Relaxed surfaces of Hf6C5N (C2/m)

Miller indices refer to the conventional cell with roughly a = 5.6 Å, b = 9.7 Å, c = 5.6 Å, beta = 109.5°. A slab's termination, or an adsorbate's site, needn't be the most stable one. Unless it was free, the lattice is the bulk crystal's, which may come from another functional.

A (131) slab (25 C, 30 Hf and 5 N atoms), relaxed in PBEsol:
60
Lattice="7.2592 0 0 -2.9035 8.7133 0 0 0 24.1882" pbc="T T F"
C 2.184 0.719 7.501
C 6.53 2.174 7.502
C 3.638 3.632 7.496
C 0.728 5.089 7.491
N -2.177 6.534 7.535
C 2.18 7.985 7.503
Hf 4.363 1.45 7.61
Hf 1.448 2.906 7.583
Hf -1.448 4.362 7.598
Hf 2.912 5.812 7.598
Hf -0.003 7.254 7.6
Hf -2.901 8.706 7.602
C 0 -0.001 9.783
Hf 2.174 0.724 9.825
N 4.357 1.45 9.764
Hf -0.716 2.181 9.824
C 1.457 2.903 9.782
Hf 3.624 3.638 9.823
C -1.446 4.355 9.782
Hf 0.729 5.081 9.831
C 2.905 5.808 9.782
Hf -2.174 6.534 9.839
C 0.002 7.261 9.782
Hf 2.186 7.976 9.827
C 2.18 0.725 12.094
Hf 4.357 1.451 12.096
C -0.724 2.177 12.092
Hf 1.459 2.896 12.092
C 3.631 3.629 12.085
Hf 5.805 4.354 12.093
N 0.729 5.081 12.094
Hf 2.912 5.809 12.096
C -2.173 6.534 12.103
Hf -0.002 7.267 12.096
C 2.181 7.986 12.097
Hf -2.9 8.712 12.092
Hf 3.631 3.629 14.349
N 0.004 -0.001 14.424
Hf 2.187 0.725 14.363
C 4.361 1.45 14.405
Hf -0.729 2.187 14.361
C 1.455 2.902 14.407
C -1.448 4.355 14.406
Hf 0.728 5.082 14.357
C 2.903 5.808 14.406
Hf -2.167 6.525 14.365
C 0.001 7.26 14.406
Hf 2.173 7.982 14.364
Hf 7.257 -0.001 16.578
Hf 4.358 1.457 16.586
Hf 1.461 2.909 16.588
Hf 5.804 4.351 16.59
Hf 2.905 5.8 16.59
Hf 0.01 7.257 16.606
C 2.177 0.731 16.687
C -0.722 2.178 16.686
N 3.634 3.629 16.653
C 0.729 5.074 16.697
C 5.078 6.531 16.692
C 2.187 7.989 16.687

A (10-1) slab (25 C, 30 Hf and 5 N atoms), relaxed in PBEsol:
60
Lattice="6.4924 0 0 0 9.7404 0 0 0 24.1946" pbc="T T F"
C 1.628 1.63 7.504
C 4.864 1.63 7.502
C 1.622 4.87 7.491
N 4.871 4.87 7.532
C 1.628 8.111 7.504
C 4.864 8.11 7.502
Hf 0.005 0 7.589
Hf 3.239 0 7.61
Hf 3.249 3.252 7.601
Hf 6.489 3.251 7.6
Hf 3.249 6.489 7.601
Hf 6.489 6.489 7.6
C -0.001 0 9.788
N 3.245 0 9.765
Hf 1.616 1.629 9.826
Hf 4.875 1.628 9.828
C 0 3.249 9.783
C 3.245 3.246 9.785
Hf 1.621 4.87 9.839
Hf 4.871 4.87 9.84
C 0 6.492 9.783
C 3.245 6.494 9.785
Hf 1.616 8.112 9.826
Hf 4.875 8.113 9.828
Hf 3.248 0 12.103
Hf 6.49 0 12.092
C 1.623 1.627 12.097
C 4.869 1.62 12.097
Hf 3.25 3.24 12.096
Hf 6.487 3.24 12.099
N 1.623 4.87 12.097
C 4.869 4.87 12.097
Hf 3.25 6.5 12.096
Hf 6.487 6.5 12.099
C 1.623 8.113 12.097
C 4.869 8.12 12.097
N 0 0 14.429
C 3.246 0 14.406
Hf 1.629 1.629 14.368
Hf 4.862 1.628 14.367
C 0 3.246 14.41
C 3.245 3.249 14.411
Hf 1.624 4.87 14.356
Hf 4.866 4.87 14.354
C 0 6.494 14.41
C 3.245 6.492 14.411
Hf 1.629 8.112 14.368
Hf 4.862 8.113 14.367
Hf 0.006 0 16.585
Hf 3.24 0 16.606
Hf 3.248 3.251 16.594
Hf 6.489 3.252 16.593
Hf 3.248 6.489 16.594
Hf 6.489 6.489 16.593
C 1.617 1.63 16.691
C 4.873 1.63 16.693
C 1.623 4.87 16.703
N 4.867 4.87 16.663
C 1.617 8.111 16.691
C 4.873 8.11 16.693
